Relaxed structures from a DFT study of these cases:
- a Ga dangling bond (backed by three N) with added F near the interface of Al2O3 on Al0.25Ga0.75N(0001)
- a Ga dangling bond (backed by three N) near the interface of Al2O3 on Al0.25Ga0.75N(0001)

They can include metastable forms and reference structures, such as a clean host or a free molecule. Learned potentials proposed many of the starting structures, and made any amorphous part.

A periodic cell (Al71FGa56H4N75O79, charge +3, net moment 2 μB), relaxed in r2SCAN:
286
Lattice="11.4785 0 0 -0.4415 11.47 0 -0.3357 -0.4538 23.5157" pbc="T T T"
N 5.588 3.214 -0.001
N 0.78 10.103 0.027
N 8.706 2.405 0.146
N 2.52 4.051 0.081
N 10.937 4.806 0.105
N 7.84 5.512 0.058
N 0.302 1.692 0.153
N 4.715 6.289 0.182
N 6.915 8.597 0.185
N 3.946 9.33 0.231
N 6.559 0.153 0.278
N 1.728 7.106 0.266
N 10.029 7.852 0.309
N 9.114 10.919 0.319
N 3.474 0.94 0.632
Ga 2.54 10.563 0.602
Al 5.311 1.508 0.672
Ga 2.041 2.307 0.664
Ga 10.438 3.033 0.743
Ga 7.36 3.748 0.67
Ga 4.318 4.475 0.74
Ga 1.198 5.286 0.784
Ga 9.562 6.01 0.792
Ga 6.536 6.768 0.768
Al 3.487 7.553 0.817
Ga 0.329 8.346 0.825
Al 5.669 9.84 0.839
Ga 10.939 11.35 0.781
Al 8.298 0.723 0.871
Ga 8.661 9.094 0.886
Al 3.539 1.292 2.543
N 5.343 1.505 2.631
N 2.054 2.338 2.67
N 10.504 2.968 2.705
N 7.423 3.761 2.68
N 4.312 4.473 2.719
N 1.213 5.337 2.748
N 6.519 6.809 2.735
N 3.402 7.484 2.717
N 5.648 9.905 2.741
N 2.441 10.25 2.714
N 10.951 11.387 2.74
N 8.24 0.683 2.757
N 9.602 6.005 2.751
N 0.337 8.255 2.776
N 8.727 9.099 2.81
Al 6.507 0.2 3.345
Ga 8.728 2.484 3.348
Ga 5.695 3.261 3.335
Ga 0.358 1.717 3.364
Ga 2.525 4.063 3.358
Ga 10.937 4.748 3.376
Ga 7.838 5.52 3.356
Ga 4.772 6.24 3.353
Al 1.663 7.045 3.378
Ga 10.022 7.769 3.385
Ga 6.972 8.58 3.404
Ga 4.019 9.15 3.41
Ga 9.14 10.903 3.388
Ga 0.556 10.002 3.466
N 2.69 11.241 3.489
N 6.511 0.173 5.247
N 0.305 1.719 5.325
N 8.768 2.475 5.312
N 5.642 3.234 5.291
N 2.546 3.994 5.312
N 10.924 4.705 5.342
N 7.81 5.557 5.311
N 4.794 6.307 5.312
N 1.661 7.049 5.276
N 10.026 7.837 5.334
N 3.851 9.365 5.314
N 9.177 10.839 5.342
N 6.984 8.57 5.354
N 0.794 10.117 5.362
F 3.37 0.885 5.685
Ga 8.316 0.677 5.948
Ga 7.442 3.768 5.944
Ga 4.32 4.52 5.936
Ga 9.601 6.028 5.941
Al 6.53 6.811 5.923
Al 8.732 9.084 5.947
Al 2.52 10.529 5.949
Ga 11.37 -0.08 6.012
Ga 5.427 1.51 6.027
Al 10.469 2.971 5.965
Ga 1.197 5.292 5.98
Ga 3.425 7.546 5.959
Ga 0.322 8.299 5.983
Ga 5.645 9.858 5.96
Ga 1.905 2.387 6.084
N 6.535 6.808 7.803
N 8.755 9.099 7.834
N 2.563 10.595 7.823
N -0.059 -0.047 7.945
N 8.284 0.705 7.894
N 5.173 1.453 7.891
N 10.496 2.903 7.867
N 7.44 3.701 7.882
N 4.27 4.496 7.857
N 1.251 5.228 7.939
N 9.619 6.012 7.873
N 3.43 7.618 7.887
N 0.344 8.311 7.908
N 5.585 9.877 7.884
N 2.044 2.245 7.973
Ga 4.767 6.306 8.447
Ga 3.392 0.912 8.532
Al 8.747 2.449 8.493
Ga 5.636 3.261 8.495
Al 2.578 3.996 8.539
Ga 10.902 4.722 8.537
Ga 7.843 5.53 8.495
Ga 1.676 7.054 8.548
Ga 10.051 7.79 8.539
Ga 6.97 8.611 8.467
Al 3.857 9.37 8.502
Ga 9.19 10.877 8.536
Ga 6.518 0.179 8.557
Al 0.306 1.687 8.601
Ga 0.8 10.088 8.573
N 4.77 6.281 10.35
N 8.779 2.462 10.368
N 5.61 3.274 10.405
N 2.657 3.987 10.424
N 7.816 5.534 10.43
N 6.942 8.692 10.387
N 3.854 9.413 10.383
N 6.462 0.204 10.492
N 3.368 0.893 10.483
N 0.301 1.682 10.522
N 10.878 4.695 10.494
N 1.693 7.031 10.503
N 10.062 7.759 10.472
N 0.85 10.047 10.518
N 9.212 10.882 10.467
Ga 1.233 5.205 10.925
Ga 7.415 3.718 10.95
Al 4.39 4.569 11.018
Ga 6.506 6.858 10.983
Ga 3.495 7.595 11.005
Ga 8.746 9.105 11.028
Al 5.601 9.898 11.005
Ga 8.283 0.683 11.102
Ga 5.124 1.517 11.06
Ga 2.084 2.232 11.096
Al 10.457 2.932 11.077
Al 2.553 10.599 11.129
Ga -0.064 -0.185 11.214
Ga 9.543 6.01 11.198
Ga 0.338 8.258 11.174
H 8.312 0.674 12.632
O 1.164 4.996 12.745
O 6.606 7.327 12.741
O 5.353 9.884 12.735
O 7.349 3.362 12.773
O 4.769 4.777 12.758
O 3.871 7.455 12.797
O 9.07 8.956 12.84
O 4.73 2.041 12.86
O 10.41 2.981 12.892
O 2.6 10.793 12.914
O 1.867 2.43 13
O 9.007 6.096 13.017
O -0.24 10.725 13.001
O 0.234 7.877 13.063
Al 5.7 3.4 13.638
Al 8.162 7.638 13.575
Al 0.513 3.569 13.689
Al 5.327 8.267 13.703
Al 8.772 2.848 13.771
Al 3.985 6.01 13.832
Al 0.837 6.379 13.808
Al 4.183 10.716 13.818
Al 3.315 2.189 13.999
Al 10.579 9.194 13.96
Al 1.148 11.165 14.198
O 8.691 1.277 14.634
O -0.362 5.359 14.624
O 2.4 6.164 14.684
O 5.55 0.39 14.798
O 4.136 3.587 14.83
Al 9.332 5.691 14.801
O 6.963 8.549 14.768
O 4.231 9.283 14.839
O 5.1 6.761 14.941
O 3.091 0.71 15.002
O 9.595 7.587 14.995
O 0.434 0.805 15.062
O 6.675 2.912 15.105
O 9.039 3.941 15.082
O 0.762 9.651 15.124
O 9.481 10.182 15.131
Al 10.164 0.436 15.269
Al 7.044 1.08 15.434
O 0.864 3.36 15.419
O 7.529 5.84 15.532
Al 8 9.54 15.85
Al 6.516 7.222 16.021
Al 7.502 4.131 16.196
Al 4.511 0.749 16.316
Al -0.125 4.738 16.351
O 7.272 11.013 16.411
Al 0.543 1.933 16.541
Al 2.342 6.328 16.45
Al 4.026 8.987 16.513
Al 4.364 3.883 16.57
O 10.314 1.265 16.798
O 9.741 5.691 16.85
O 2.513 8.078 16.76
Al 0.992 9.098 16.764
O 0.733 6.123 16.935
Al 9.644 7.47 16.895
O 6.13 1.322 17.036
O 7.988 8.17 16.996
O 3.82 2.281 17.081
O 5.93 4.427 17.246
O 5.307 7.942 17.228
O 3.944 10.631 17.239
O 3.264 5.097 17.323
O 10.815 8.762 17.297
O -0.214 3.403 17.567
O 8.481 3.693 17.685
Al 7.159 0.291 17.927
O 1.532 1.329 17.978
Al 9.602 2.374 17.957
O 1.587 9.81 18.35
Al 9.066 5.242 18.561
O 8.469 1.108 18.666
Al 3.224 2.241 18.718
O 9.727 7.141 18.895
Al 5.069 7.568 18.94
Al 1.455 -0.105 19.024
Al 10.237 9.158 18.965
Al 5.878 4.534 19.061
Al 4.095 10.538 19.077
O 5.888 10.693 19.068
Al 2.922 5.207 19.244
O 8.663 10.015 19.221
O -0.661 10.889 19.165
Al 0.252 3.352 19.345
O 2.09 3.565 19.254
O 4.642 5.915 19.335
O 3.752 8.734 19.298
O 3.448 0.527 19.39
O 1.693 6.556 19.382
O 10.558 2.034 19.485
O 4.745 3.177 19.544
O 10.624 4.837 19.526
Al 1.947 8.359 19.511
Al 9.826 0.371 19.555
O 7.518 5.127 19.575
Al -0.175 6.569 19.688
Al 7.088 9.594 19.713
O 6.491 7.997 19.81
O 0.127 8.44 19.947
O 1.586 -0.326 20.974
Al 3.211 0.382 21.191
O 6.695 1.954 21.217
O 0.519 3.498 21.229
O 3.044 5.014 21.171
O 3.978 10.563 21.236
O 9.29 0.522 21.294
O 2.042 8.608 21.34
Al 5.229 2.846 21.398
O 5.795 4.661 21.405
O 3.383 2.12 21.516
O 8.914 3.759 21.472
Al 7.585 5.048 21.488
O 10.832 6.295 21.464
O 7.207 9.677 21.493
O 8.013 6.84 21.602
O 4.82 7.555 21.604
O 10.011 9.197 21.609
Al 0.446 9.509 21.559
Al 8.32 2.028 21.748
Al 2.22 3.539 21.705
Al 10.574 4.468 21.684
Al 6.621 7.985 21.742
Al 4.471 5.802 21.815
Al 3.678 8.918 21.852
Al 9.622 7.455 21.991
Al 8.727 10.387 22.007
H -0.078 1.222 22.647
H 6.28 -0.345 22.769
H 1.353 6.669 22.76

A periodic cell (Al71FGa56H4N75O79, charge +2, net moment 1 μB), relaxed in r2SCAN:
286
Lattice="11.4785 0 0 -0.4415 11.47 0 -0.3357 -0.4538 23.5157" pbc="T T T"
N 0.797 10.094 0.048
N 8.71 2.398 0.146
N 2.523 4.04 0.089
N 10.94 4.797 0.107
N 7.841 5.506 0.053
N 0.314 1.685 0.161
N 4.717 6.281 0.179
N 6.913 8.595 0.183
N 6.555 0.151 0.285
N 1.729 7.092 0.259
N 10.025 7.844 0.305
N 3.939 9.324 0.258
N 9.117 10.916 0.321
N 3.48 0.935 0.65
Al 5.296 1.504 0.7
Ga 2.063 2.29 0.693
Ga 10.447 3.019 0.748
Ga 7.361 3.741 0.673
Ga 4.321 4.467 0.747
Ga 1.203 5.277 0.79
Ga 9.563 6.004 0.794
Ga 6.537 6.764 0.769
Al 3.488 7.544 0.822
Ga 0.33 8.337 0.824
Ga 2.537 10.551 0.772
Ga 10.95 11.34 0.791
Al 8.296 0.715 0.876
Ga 8.661 9.09 0.888
Al 5.663 9.836 0.854
Al 3.528 1.208 2.614
N 5.346 1.496 2.638
N 2.063 2.322 2.678
N 10.506 2.959 2.706
N 7.425 3.755 2.679
N 4.318 4.467 2.72
N 1.215 5.323 2.748
N 9.602 5.997 2.75
N 6.521 6.803 2.732
N 3.402 7.464 2.71
N 5.644 9.898 2.746
N 10.961 11.372 2.743
N 8.246 0.675 2.759
N 0.332 8.234 2.764
N 8.724 9.092 2.809
N 2.457 10.296 2.797
Al 6.506 0.192 3.346
Ga 8.73 2.476 3.346
Ga 5.693 3.248 3.333
Ga 0.368 1.703 3.363
Ga 2.531 4.047 3.356
Ga 10.94 4.74 3.374
Ga 7.839 5.515 3.354
Ga 4.771 6.24 3.352
Al 1.665 7.037 3.369
Ga 10.028 7.768 3.38
Ga 6.962 8.581 3.402
Ga 3.963 9.167 3.391
Ga 0.625 9.987 3.44
Ga 9.157 10.894 3.385
N 2.726 11.297 3.755
N 6.512 0.176 5.249
N 0.312 1.722 5.326
N 8.772 2.475 5.312
N 5.656 3.244 5.291
N 2.549 4.011 5.311
N 10.928 4.704 5.341
N 7.817 5.558 5.309
N 4.803 6.302 5.311
N 1.664 7.05 5.269
N 10.029 7.832 5.331
N 3.881 9.326 5.309
N 9.176 10.839 5.34
N 6.996 8.566 5.352
N 0.77 10.102 5.351
Al 2.548 10.605 5.729
F 3.421 1.072 5.76
Ga 8.317 0.674 5.941
Ga 7.448 3.771 5.938
Ga 4.326 4.523 5.931
Ga 9.607 6.031 5.934
Al 6.535 6.812 5.916
Ga 3.43 7.55 5.947
Al 8.739 9.083 5.938
Ga 5.647 9.851 5.942
Ga 11.379 -0.087 5.994
Ga 5.435 1.522 6.029
Al 10.474 2.969 5.959
Ga 1.202 5.301 5.971
Ga 0.331 8.308 5.969
Ga 1.909 2.407 6.085
N 2.578 10.626 7.717
N 6.541 6.813 7.799
N 8.762 9.104 7.828
N -0.053 -0.038 7.932
N 8.295 0.711 7.89
N 5.196 1.466 7.9
N 10.499 2.911 7.864
N 7.449 3.71 7.881
N 4.276 4.503 7.856
N 1.255 5.237 7.936
N 9.626 6.019 7.87
N 3.434 7.623 7.88
N 0.352 8.318 7.899
N 5.597 9.885 7.872
N 2.042 2.263 7.98
Ga 4.77 6.316 8.437
Al 3.849 9.397 8.445
Ga 6.528 0.184 8.546
Ga 3.398 0.913 8.49
Al 8.753 2.454 8.486
Ga 5.645 3.27 8.491
Al 2.582 4.005 8.534
Ga 10.909 4.728 8.527
Ga 7.851 5.537 8.487
Ga 1.682 7.064 8.534
Ga 10.062 7.801 8.526
Ga 6.973 8.619 8.454
Ga 0.836 10.107 8.514
Ga 9.202 10.882 8.521
Al 0.312 1.694 8.59
N 4.776 6.29 10.344
N 3.855 9.428 10.346
N 8.784 2.47 10.363
N 5.616 3.285 10.404
N 2.663 3.997 10.421
N 7.823 5.543 10.426
N 6.946 8.7 10.379
N 6.471 0.211 10.486
N 3.375 0.9 10.459
N 0.305 1.689 10.514
N 10.884 4.702 10.489
N 1.699 7.038 10.494
N 10.069 7.767 10.464
N 0.862 10.057 10.482
N 9.219 10.888 10.457
Ga 7.421 3.726 10.944
Ga 1.238 5.213 10.916
Ga 5.129 1.522 11.039
Al 4.394 4.579 11.012
Ga 6.512 6.867 10.97
Ga 3.501 7.612 10.98
Ga 8.751 9.112 11.014
Al 5.599 9.906 10.984
Ga 8.291 0.687 11.092
Ga 2.093 2.236 11.075
Al 10.463 2.938 11.068
Al 2.559 10.61 11.103
Ga -0.051 -0.183 11.188
Ga 9.55 6.018 11.188
Ga 0.348 8.272 11.151
H 8.326 0.682 12.622
O 1.164 4.997 12.737
O 6.609 7.334 12.732
O 5.348 9.891 12.718
O 4.739 2.038 12.848
O 7.353 3.37 12.769
O 4.765 4.78 12.757
O 3.874 7.472 12.78
O 9.073 8.96 12.83
O 10.416 2.984 12.886
O 2.602 10.796 12.894
O 1.876 2.429 12.989
O 9.01 6.102 13.011
O 0.237 7.881 13.049
O -0.231 10.722 12.982
Al 5.703 3.399 13.632
Al 8.166 7.644 13.564
Al 0.523 3.564 13.676
Al 5.33 8.28 13.69
Al 8.777 2.852 13.763
Al 3.987 6.029 13.814
Al 0.838 6.382 13.796
Al 4.181 10.726 13.808
Al 10.584 9.196 13.944
Al 3.325 2.181 13.985
Al 1.153 11.162 14.18
O 8.698 1.282 14.629
O -0.36 5.367 14.619
O 2.404 6.169 14.669
O 5.559 0.392 14.793
O 4.145 3.568 14.829
Al 9.334 5.697 14.796
O 6.968 8.556 14.758
O 4.237 9.294 14.835
O 5.102 6.772 14.927
O 3.103 0.699 14.988
O 0.442 0.807 15.048
O 9.594 7.592 14.99
O 6.683 2.912 15.099
O 9.042 3.946 15.074
O 0.764 9.653 15.115
O 9.488 10.186 15.118
Al 10.172 0.439 15.258
Al 7.051 1.082 15.429
O 0.867 3.361 15.408
O 7.527 5.841 15.531
Al 8.01 9.541 15.84
Al 6.517 7.228 16.011
Al 7.504 4.131 16.193
Al 4.519 0.747 16.314
Al -0.122 4.739 16.342
Al 2.348 6.33 16.437
O 7.279 11.012 16.404
Al 0.551 1.932 16.534
Al 4.03 8.993 16.511
Al 4.368 3.876 16.568
O 2.515 8.081 16.74
O 10.322 1.265 16.787
O 9.744 5.692 16.842
Al 0.994 9.099 16.757
O 0.741 6.123 16.924
Al 9.646 7.472 16.895
O 6.139 1.321 17.031
O 7.99 8.172 16.988
O 3.824 2.273 17.082
O 5.933 4.417 17.247
O 5.31 7.941 17.22
O 3.95 10.636 17.243
O 3.269 5.098 17.308
O 10.816 8.765 17.293
O -0.208 3.401 17.556
O 8.489 3.691 17.677
Al 7.166 0.286 17.922
Al 9.611 2.372 17.95
O 1.537 1.32 17.969
O 1.585 9.805 18.345
Al 9.07 5.24 18.557
O 8.479 1.105 18.655
Al 3.231 2.236 18.724
O 9.729 7.141 18.886
Al 5.067 7.567 18.934
Al 1.463 -0.108 19.027
Al 10.248 9.162 18.967
Al 5.879 4.53 19.067
Al 4.097 10.533 19.092
O 5.894 10.691 19.067
O 2.092 3.565 19.233
Al 2.923 5.203 19.241
O 8.668 10.011 19.215
O -0.657 10.893 19.157
Al 0.257 3.357 19.34
O 4.641 5.912 19.325
O 3.748 8.729 19.269
O 3.443 0.521 19.399
O 1.694 6.553 19.378
O 10.564 2.035 19.478
O 4.745 3.171 19.543
O 10.63 4.839 19.509
Al 1.949 8.357 19.516
Al 9.831 0.372 19.555
O 7.523 5.123 19.57
Al -0.175 6.569 19.688
Al 7.094 9.59 19.714
O 6.486 7.998 19.807
O 0.13 8.435 19.948
O 1.586 -0.334 20.976
Al 3.209 0.371 21.212
O 6.702 1.96 21.208
O 0.526 3.505 21.222
O 3.048 5.004 21.166
O 3.978 10.547 21.225
O 9.291 0.519 21.29
O 2.047 8.6 21.34
Al 5.232 2.841 21.411
O 5.796 4.663 21.395
O 3.382 2.115 21.514
O 8.92 3.757 21.468
Al 7.588 5.046 21.492
O 10.823 6.288 21.459
O 7.216 9.673 21.491
O 8.009 6.841 21.596
O 4.81 7.559 21.603
O 10.019 9.196 21.611
Al 0.463 9.507 21.594
Al 2.223 3.534 21.723
Al 10.578 4.463 21.697
Al 6.614 7.987 21.746
Al 8.324 2.026 21.753
Al 4.469 5.802 21.818
Al 3.665 8.922 21.899
Al 9.619 7.454 21.991
Al 8.734 10.386 22.013
H -0.055 1.214 22.655
H 6.271 -0.344 22.776
H 1.356 6.653 22.754
N 5.255 2.752 23.513

A periodic cell (Al71FGa56H4N75O79, charge +2, net moment 1 μB), relaxed in r2SCAN:
286
Lattice="11.4785 0 0 -0.4415 11.47 0 -0.3357 -0.4538 23.5157" pbc="T T T"
N 3.493 0.896 0.013
N 7.844 5.507 0.05
N 8.73 2.401 0.132
N 5.581 3.193 0.053
N 2.518 4.01 0.098
N 10.941 4.802 0.095
N 0.805 10.099 0.057
N 0.36 1.691 0.194
N 4.711 6.309 0.175
N 6.926 8.597 0.178
N 3.95 9.34 0.243
N 6.553 0.16 0.287
N 1.732 7.09 0.26
N 10.04 7.85 0.316
N 9.123 10.926 0.322
Ga 7.368 3.73 0.63
Al 5.198 1.454 0.655
Ga 2.183 2.197 0.684
Ga 10.475 3.018 0.723
Ga 4.304 4.492 0.705
Ga 2.567 10.625 0.727
Ga 1.208 5.267 0.773
Ga 9.569 6.008 0.784
Ga 6.538 6.768 0.751
Al 3.482 7.585 0.814
Ga 0.351 8.358 0.826
Al 5.671 9.837 0.835
Ga 10.961 11.345 0.786
Al 8.295 0.723 0.855
Ga 8.67 9.097 0.88
N 5.214 1.391 2.622
N 8.252 0.682 2.746
N 2.159 2.189 2.709
N 10.517 2.975 2.696
N 7.426 3.736 2.651
N 4.279 4.532 2.677
N 1.224 5.32 2.739
N 9.604 6.019 2.75
N 6.518 6.8 2.72
N 3.385 7.58 2.713
N 5.663 9.893 2.735
N 2.561 10.695 2.719
N 10.957 11.384 2.744
N 0.387 8.319 2.776
N 8.725 9.096 2.805
Ga 5.634 3.257 3.109
Al 3.479 0.975 3.183
Al 6.526 0.175 3.303
Ga 0.364 1.707 3.324
Ga 8.737 2.472 3.323
Ga 2.536 4.007 3.312
Ga 7.829 5.509 3.332
Ga 4.744 6.312 3.313
Al 1.67 7.06 3.347
Ga 3.873 9.373 3.313
Ga 10.939 4.757 3.357
Ga 10.064 7.808 3.357
Ga 6.958 8.575 3.379
Ga 0.804 10.118 3.366
Ga 9.174 10.889 3.37
F 3.114 0.563 5.134
N 4.636 2.423 5.099
N 5.604 3.456 5.126
N 6.603 0.08 5.229
N 0.314 1.731 5.307
N 8.766 2.451 5.301
N 2.479 4.083 5.282
N 10.896 4.706 5.331
N 7.785 5.519 5.297
N 4.778 6.389 5.284
N 1.646 7.069 5.258
N 10.009 7.814 5.317
N 7.006 8.533 5.34
N 3.846 9.401 5.287
N 0.776 10.085 5.327
N 9.203 10.822 5.335
Ga 8.357 0.646 5.941
Al 10.468 2.968 5.943
Ga 7.439 3.729 5.923
Ga 4.227 4.661 5.892
Ga 9.572 6.018 5.915
Al 6.529 6.795 5.901
Ga 3.407 7.595 5.914
Ga 0.291 8.302 5.935
Al 8.74 9.072 5.926
Ga 5.66 9.778 5.929
Ga -0.081 -0.09 5.969
Ga 1.911 2.447 6.031
Ga 1.148 5.334 5.956
Al 2.459 10.418 5.968
Ga 5.414 1.146 6.154
N 4.271 4.494 7.81
N 6.533 6.794 7.788
N 8.757 9.088 7.822
N 2.57 10.602 7.815
N -0.046 -0.053 7.92
N 8.297 0.688 7.894
N 2.07 2.236 7.921
N 10.499 2.897 7.852
N 7.435 3.679 7.864
N 1.244 5.229 7.924
N 9.609 6.001 7.858
N 3.428 7.626 7.864
N 0.341 8.31 7.882
N 5.595 9.861 7.872
N 5.199 1.391 7.967
Ga 4.764 6.31 8.43
Ga 3.38 0.904 8.546
Al 8.754 2.434 8.482
Ga 5.632 3.252 8.46
Al 2.578 3.998 8.507
Ga 10.898 4.719 8.522
Ga 7.838 5.517 8.481
Ga 1.674 7.058 8.525
Ga 10.053 7.779 8.521
Ga 6.978 8.593 8.459
Al 3.869 9.366 8.497
Ga 9.21 10.862 8.52
Ga 6.568 0.128 8.61
Al 0.314 1.68 8.57
Ga 0.79 10.079 8.564
N 4.768 6.274 10.336
N 8.783 2.456 10.355
N 5.603 3.264 10.377
N 2.658 3.979 10.395
N 7.812 5.524 10.42
N 6.944 8.686 10.383
N 3.863 9.412 10.379
N 6.483 0.189 10.531
N 3.366 0.886 10.487
N 0.309 1.679 10.498
N 10.878 4.691 10.482
N 1.696 7.03 10.484
N 10.065 7.749 10.458
N 0.856 10.038 10.508
N 9.225 10.871 10.454
Ga 7.412 3.706 10.935
Ga 1.234 5.203 10.907
Al 4.388 4.561 11.006
Ga 6.506 6.851 10.983
Ga 3.495 7.592 10.997
Ga 8.753 9.095 11.022
Al 5.604 9.885 11.033
Ga 8.312 0.677 11.11
Ga 5.128 1.509 11.059
Ga 2.084 2.232 11.096
Al 10.462 2.928 11.065
Al 2.556 10.589 11.134
Ga -0.056 -0.192 11.21
Ga 9.541 6.003 11.193
Ga 0.339 8.249 11.167
H 8.39 0.679 12.636
O 4.763 4.769 12.749
O 1.182 4.997 12.726
O 6.602 7.339 12.737
O 7.339 3.342 12.753
O 3.877 7.466 12.789
O 9.072 8.95 12.834
O 5.335 9.893 12.757
O 4.724 2.033 12.851
O 10.41 2.978 12.879
O 2.594 10.779 12.915
O 1.867 2.431 12.994
O 9.006 6.097 13.01
O -0.24 10.72 12.995
O 0.241 7.869 13.051
Al 5.694 3.388 13.64
Al 8.161 7.637 13.578
Al 0.506 3.585 13.691
Al 5.324 8.282 13.725
Al 8.765 2.843 13.765
Al 3.997 6.019 13.82
Al 0.85 6.375 13.801
Al 4.164 10.73 13.857
Al 3.31 2.177 14.004
Al 10.576 9.18 13.974
Al 1.142 11.154 14.201
O 8.692 1.276 14.636
O -0.352 5.326 14.588
O 2.415 6.168 14.666
O 5.55 0.406 14.819
O 4.143 3.562 14.835
Al 9.346 5.694 14.805
O 6.969 8.557 14.765
O 5.11 6.766 14.93
O 4.239 9.299 14.882
O 3.102 0.686 14.995
O 9.622 7.594 14.984
O 0.441 0.799 15.069
O 6.69 2.915 15.09
O 9.036 3.945 15.062
O 0.75 9.641 15.12
O 9.474 10.188 15.128
Al 10.168 0.441 15.277
Al 7.049 1.087 15.449
O 0.884 3.352 15.413
O 7.537 5.854 15.512
Al 7.999 9.548 15.86
Al 6.52 7.228 16.026
Al 7.504 4.143 16.182
Al -0.103 4.742 16.339
Al 4.519 0.761 16.36
Al 2.361 6.362 16.434
O 7.266 11.016 16.425
Al 0.557 1.931 16.56
Al 4.351 3.879 16.582
Al 4.035 9.035 16.575
O 10.316 1.282 16.796
O 9.756 5.69 16.812
O 2.521 8.107 16.75
Al 0.996 9.117 16.777
O 0.736 6.161 16.865
Al 9.662 7.473 16.909
O 6.149 1.353 17.045
O 7.997 8.163 16.984
O 3.813 2.28 17.112
O 5.931 4.446 17.216
O 5.318 7.95 17.23
O 3.266 5.121 17.302
O 10.812 8.786 17.298
O 3.956 10.672 17.305
O -0.203 3.417 17.555
O 8.486 3.711 17.671
Al 7.158 0.305 17.946
O 1.526 1.339 18.001
Al 9.606 2.392 17.957
O 1.575 9.819 18.362
Al 9.08 5.255 18.554
O 8.481 1.121 18.665
Al 3.243 2.234 18.782
O 9.731 7.116 18.86
Al 5.072 7.59 18.95
Al 5.889 4.558 19.033
Al 10.28 9.218 18.967
Al 1.521 -0.078 19.101
O 5.901 10.716 19.098
O 2.103 3.596 19.226
Al 2.922 5.229 19.238
O 8.685 10.028 19.208
Al 4.088 10.582 19.215
O -0.629 10.931 19.176
Al 0.275 3.362 19.336
O 4.648 5.928 19.32
O 3.748 8.741 19.272
O 1.685 6.57 19.35
O 3.4 0.539 19.477
O 10.555 2.066 19.484
O 4.785 3.199 19.507
O 10.638 4.842 19.512
Al 1.948 8.373 19.517
Al 9.848 0.395 19.557
O 7.522 5.137 19.564
Al -0.177 6.581 19.688
Al 7.11 9.611 19.716
O 6.506 8.015 19.803
O 0.12 8.439 19.949
O 1.58 -0.334 21.02
O 6.699 1.983 21.224
O 0.534 3.515 21.219
O 3.032 5.051 21.168
O 3.987 10.545 21.195
O 9.297 0.529 21.287
O 2.047 8.593 21.343
O 3.412 2.214 21.435
Al 5.217 2.859 21.359
O 5.789 4.674 21.414
Al 3.183 0.388 21.521
O 8.919 3.768 21.458
Al 7.584 5.053 21.484
O 10.826 6.297 21.457
O 7.233 9.682 21.493
O 8.02 6.846 21.597
O 4.827 7.571 21.589
O 10.024 9.201 21.62
Al 0.471 9.521 21.609
Al 8.33 2.035 21.739
Al 2.23 3.561 21.719
Al 10.581 4.47 21.676
Al 6.628 7.997 21.737
Al 4.468 5.824 21.812
Al 3.672 8.931 21.882
Al 9.629 7.463 21.999
Al 8.749 10.397 22.012
H 0.017 1.216 22.686
H 6.264 -0.332 22.777
H 1.359 6.658 22.754
